Relaxed structures: P42/mnm MnO2(100) on R-3 BaSnF6(11-20)

5 cells of MnO2(100) on 2 of BaSnF6(11-20), with [012] along [0001]; the film is strained by +3.8% and −4.9% in the plane and +1.0% along its normal. The learned potential PET-MAD placed the film on the substrate, for up to three pairs of terminations. DFT then relaxed up to 6 Å on each side of the interface, with the rest of the substrate held and the rest of the film rigid, and the same atoms of each slab alone.

The interface (10 Ba, 60 F, 50 Mn, 100 O and 10 Sn atoms), relaxed in r2SCAN+rVV10:
230
Lattice="3.6585 6.3382 0 -6.1009 6.3382 0 0 0 53.76" pbc="T T F"
F 0.851 2.129 6.635
F -0.37 8.467 6.635
F -1.569 3.863 6.943
F -2.79 10.201 6.943
F -3.837 4.99 7.622
F 1.042 4.99 7.622
Sn 1.802 3.184 7.985
Sn 0.581 9.522 7.985
Ba -6.084 6.325 8.207
Ba -1.204 6.325 8.207
F -3.484 7.75 8.423
F 1.396 7.75 8.423
F 0.311 2.666 9.194
F -0.91 9.004 9.194
F -2.153 4.037 9.545
F -3.374 10.375 9.545
F -4.599 5.479 10.305
F 0.281 5.479 10.305
F -2.091 6.84 10.726
F 2.789 6.84 10.726
F -4.337 8.132 11.377
F 0.543 8.132 11.377
Ba -0.621 3.169 11.742
Ba -1.842 9.507 11.742
Sn -3.66 6.334 11.822
Sn 1.22 6.334 11.822
F -2.982 4.525 12.222
F 1.898 4.525 12.222
F -5.235 5.825 12.894
F -0.356 5.825 12.894
F -2.71 7.211 13.309
F 2.17 7.211 13.309
F 0.878 2.297 13.965
F -0.343 8.635 13.965
F -1.476 3.682 14.38
F -2.697 10.02 14.38
F -3.729 4.983 15.052
F 1.15 4.983 15.052
Ba 0 0 15.467
Sn -3.05 3.169 15.467
Sn 1.829 3.169 15.467
Ba -1.221 6.338 15.467
F -3.593 7.694 15.882
F 1.287 7.694 15.882
F 0.255 2.656 16.554
F -0.966 8.994 16.554
F -2.099 4.042 16.969
F -3.32 10.38 16.969
F -4.612 5.466 17.625
F 0.267 5.466 17.625
F -2.087 6.851 18.04
F 2.793 6.851 18.04
F -4.34 8.152 18.712
F 0.54 8.152 18.712
Ba -0.634 3.177 19.14
Sn -3.656 6.347 19.107
Sn 1.224 6.335 19.115
Ba -1.831 9.532 19.236
F -2.954 4.559 19.575
F 1.936 4.551 19.562
F -5.211 5.817 20.203
F -0.324 5.81 20.226
F -2.658 7.283 20.53
F 2.12 7.195 20.64
F 0.65 2.491 21.281
F -0.528 9.043 21.83
F -3.009 9.978 22.045
F -1.408 3.81 22.286
F -3.605 5.088 22.471
Ba -1.286 6.603 22.699
F 1.035 4.962 22.812
Ba -2.45 12.449 22.767
F -3.818 7.605 22.875
Sn 1.439 3.05 23.003
Sn -3.009 3.387 23.344
F 1.021 7.738 23.25
F -0.063 2.144 23.901
F -1.043 10.24 24.462
F -2.188 5.206 24.613
F -3.713 9.409 24.761
O -2.552 2.899 25.298
O 0.133 4.381 25.302
O 2.727 5.705 25.264
O -4.387 6.794 25.34
O -1.596 7.937 25.36
Mn -3.289 8.075 26.136
Mn 0.154 0.505 26.25
Mn -1.552 4.33 26.153
Mn 1.14 5.555 26.23
Mn -0.653 9.311 26.162
O -3.31 4.481 26.934
O -0.618 5.798 26.949
O -2.322 9.57 26.94
O 1.079 2.002 26.957
O 2.05 7.085 26.982
O -1.095 3.253 27.571
O 1.602 4.497 27.585
O -5.5 5.749 27.587
O -2.822 7.013 27.556
O -0.144 8.309 27.589
Mn 0.6 3.055 28.378
Mn -3.764 5.575 28.355
Mn -1.104 6.867 28.374
Mn 1.579 8.147 28.376
Mn -2.794 10.645 28.389
O -0.378 1.663 29.184
O -2.083 5.452 29.175
O 0.595 6.731 29.184
O -3.789 9.256 29.182
O -1.105 10.516 29.179
O -2.574 2.93 29.804
O 0.113 4.193 29.797
O 2.799 5.451 29.794
O -4.28 6.721 29.787
O -1.602 7.99 29.798
Mn 0.12 0.521 30.602
Mn -1.589 4.324 30.602
Mn 1.095 5.591 30.602
Mn -3.298 8.127 30.602
Mn -0.614 9.394 30.602
O 1.113 1.933 31.436
O -3.279 4.468 31.436
O -0.596 5.736 31.436
O 2.088 7.003 31.436
O -2.305 9.539 31.436
O -1.084 3.199 31.982
O 1.599 4.466 31.982
O -5.477 5.734 31.982
O -2.793 7.002 31.982
O -0.109 8.269 31.982
Mn 0.606 3.056 32.815
Mn -3.786 5.592 32.815
Mn -1.102 6.859 32.815
Mn 1.581 8.127 32.815
Mn -2.811 10.662 32.815
O -0.387 1.642 33.648
O -2.096 5.445 33.648
O 0.588 6.713 33.648
O -3.804 9.248 33.648
O -1.121 10.516 33.648
O -2.583 2.91 34.195
O 0.101 4.178 34.195
O 2.784 5.446 34.195
O -4.292 6.713 34.195
O -1.608 7.981 34.195
Mn 0.12 0.521 35.028
Mn -1.589 4.324 35.028
Mn 1.095 5.591 35.028
Mn -3.298 8.127 35.028
Mn -0.614 9.394 35.028
O 1.113 1.933 35.861
O -3.279 4.468 35.861
O -0.596 5.736 35.861
O 2.088 7.003 35.861
O -2.305 9.539 35.861
O -1.084 3.199 36.407
O 1.599 4.466 36.407
O -5.477 5.734 36.407
O -2.793 7.002 36.407
O -0.109 8.269 36.407
Mn 0.606 3.056 37.24
Mn -3.786 5.592 37.24
Mn -1.102 6.859 37.24
Mn 1.581 8.127 37.24
Mn -2.811 10.662 37.24
O -0.387 1.642 38.073
O -2.096 5.445 38.073
O 0.588 6.713 38.073
O -3.804 9.248 38.073
O -1.121 10.516 38.073
O -2.583 2.91 38.62
O 0.101 4.178 38.62
O 2.784 5.446 38.62
O -4.292 6.713 38.62
O -1.608 7.981 38.62
Mn 0.12 0.521 39.453
Mn -1.589 4.324 39.453
Mn 1.095 5.591 39.453
Mn -3.298 8.127 39.453
Mn -0.614 9.394 39.453
O 1.113 1.933 40.286
O -3.279 4.468 40.286
O -0.596 5.736 40.286
O 2.088 7.003 40.286
O -2.305 9.539 40.286
O -1.084 3.199 40.832
O 1.599 4.466 40.832
O -5.477 5.734 40.832
O -2.793 7.002 40.832
O -0.109 8.269 40.832
Mn 0.606 3.056 41.665
Mn -3.786 5.592 41.665
Mn -1.102 6.859 41.665
Mn 1.581 8.127 41.665
Mn -2.811 10.662 41.665
O -0.383 1.643 42.491
O -2.091 5.446 42.491
O 0.592 6.714 42.491
O -3.8 9.249 42.491
O -1.116 10.517 42.491
O -2.576 2.912 43.073
O 0.108 4.18 43.073
O 2.791 5.447 43.073
O -4.284 6.715 43.073
O -1.601 7.983 43.073
Mn 0.119 0.523 43.892
Mn -1.59 4.326 43.892
Mn 1.094 5.593 43.892
Mn -3.298 8.129 43.892
Mn -0.615 9.396 43.892
O 1.075 1.985 44.682
O -3.317 4.52 44.682
O -0.633 5.787 44.682
O 2.05 7.055 44.682
O -2.342 9.591 44.682
O -1.142 3.32 45.368
O 1.542 4.587 45.368
O -5.534 5.855 45.368
O -2.85 7.123 45.368
O -0.167 8.39 45.368
Mn 0.601 2.955 46.139
Mn -3.792 5.49 46.139
Mn -1.108 6.758 46.139
Mn 1.575 8.026 46.139
Mn -2.817 10.561 46.139
O -0.525 1.838 47.091
O -2.234 5.641 47.091
O 0.45 6.909 47.091
O -3.942 9.444 47.091
O -1.259 10.712 47.091

The strained slab of P42/mnm MnO2(100) alone (50 Mn and 100 O atoms), relaxed in r2SCAN+rVV10:
150
Lattice="3.6585 6.3382 0 -6.1009 6.3382 0 0 0 35.84" pbc="T T F"
O -2.634 3.053 7.087
O 0.05 4.321 7.087
O 2.733 5.588 7.086
O -4.343 6.856 7.087
O -1.659 8.123 7.086
Mn 0.148 0.447 7.975
Mn -1.561 4.25 7.975
Mn 1.123 5.518 7.975
Mn -3.269 8.053 7.975
Mn -0.586 9.32 7.975
O 1.077 2.006 8.711
O -3.316 4.541 8.711
O -0.632 5.809 8.711
O 2.051 7.076 8.711
O -2.341 9.612 8.711
O -1.104 3.23 9.372
O 1.58 4.497 9.372
O -5.496 5.765 9.372
O -2.812 7.033 9.372
O -0.129 8.3 9.372
Mn 0.621 3.038 10.153
Mn -3.771 5.574 10.153
Mn -1.088 6.841 10.153
Mn 1.596 8.109 10.153
Mn -2.796 10.645 10.153
O -0.363 1.633 10.954
O -2.072 5.436 10.954
O 0.611 6.704 10.954
O -3.781 9.239 10.954
O -1.097 10.507 10.954
O -2.561 2.906 11.584
O 0.123 4.174 11.584
O 2.807 5.442 11.584
O -4.269 6.709 11.584
O -1.586 7.977 11.584
Mn 0.132 0.507 12.388
Mn -1.577 4.31 12.388
Mn 1.107 5.577 12.388
Mn -3.286 8.113 12.388
Mn -0.602 9.38 12.388
O -3.268 4.454 13.221
O -0.584 5.722 13.221
O 2.1 6.989 13.221
O -4.976 8.257 13.221
O -2.293 9.524 13.221
O -1.072 3.185 13.767
O 1.611 4.452 13.767
O -5.465 5.72 13.767
O -2.781 6.988 13.767
O -0.098 8.255 13.767
Mn 0.618 3.042 14.6
Mn -3.774 5.578 14.6
Mn -1.09 6.845 14.6
Mn 1.593 8.113 14.6
Mn -2.799 10.648 14.6
O -0.375 1.628 15.434
O -2.084 5.431 15.434
O 0.6 6.699 15.434
O -3.793 9.234 15.434
O -1.109 10.502 15.434
O -2.571 2.896 15.981
O 0.113 4.164 15.981
O 2.796 5.432 15.981
O -4.28 6.699 15.981
O -1.596 7.967 15.981
Mn 0.132 0.507 16.813
Mn -1.577 4.31 16.813
Mn 1.107 5.577 16.813
Mn -3.286 8.113 16.813
Mn -0.602 9.38 16.813
O -3.268 4.454 17.646
O -0.584 5.722 17.646
O 2.1 6.989 17.646
O -4.976 8.257 17.646
O -2.293 9.524 17.646
O -1.072 3.185 18.193
O 1.611 4.452 18.193
O -5.465 5.72 18.193
O -2.781 6.988 18.193
O -0.098 8.255 18.193
Mn 0.618 3.042 19.025
Mn -3.774 5.578 19.025
Mn -1.09 6.845 19.025
Mn 1.593 8.113 19.025
Mn -2.799 10.648 19.025
O -0.375 1.628 19.859
O -2.084 5.431 19.859
O 0.6 6.699 19.859
O -3.793 9.234 19.859
O -1.109 10.502 19.859
O -2.571 2.896 20.406
O 0.113 4.164 20.406
O 2.796 5.432 20.406
O -4.28 6.699 20.406
O -1.596 7.967 20.406
Mn 0.132 0.507 21.239
Mn -1.577 4.31 21.239
Mn 1.107 5.577 21.239
Mn -3.286 8.113 21.239
Mn -0.602 9.38 21.239
O -3.268 4.454 22.072
O -0.584 5.722 22.072
O 2.1 6.989 22.072
O -4.976 8.257 22.072
O -2.293 9.524 22.072
O -1.072 3.185 22.618
O 1.611 4.452 22.618
O -5.465 5.72 22.618
O -2.781 6.988 22.618
O -0.098 8.255 22.618
Mn 0.618 3.042 23.451
Mn -3.774 5.578 23.451
Mn -1.09 6.845 23.451
Mn 1.593 8.113 23.451
Mn -2.799 10.648 23.451
O -0.371 1.629 24.277
O -2.079 5.432 24.277
O 0.604 6.7 24.277
O -3.788 9.235 24.277
O -1.104 10.502 24.277
O -2.564 2.898 24.859
O 0.12 4.166 24.859
O 2.803 5.433 24.859
O -4.272 6.701 24.859
O -1.589 7.969 24.859
Mn 0.131 0.509 25.677
Mn -1.578 4.312 25.677
Mn 1.106 5.58 25.677
Mn -3.287 8.115 25.677
Mn -0.603 9.382 25.677
O 1.087 1.971 26.467
O -3.305 4.506 26.467
O -0.621 5.774 26.467
O 2.062 7.041 26.467
O -2.33 9.576 26.467
O -1.13 3.306 27.154
O 1.554 4.573 27.154
O -5.522 5.841 27.154
O -2.838 7.109 27.154
O -0.155 8.376 27.154
Mn 0.612 2.941 27.924
Mn -3.78 5.476 27.924
Mn -1.096 6.744 27.924
Mn 1.587 8.012 27.924
Mn -2.805 10.547 27.924
O -0.513 1.824 28.877
O -2.222 5.627 28.877
O 0.462 6.895 28.877
O -3.93 9.43 28.877
O -1.247 10.698 28.877
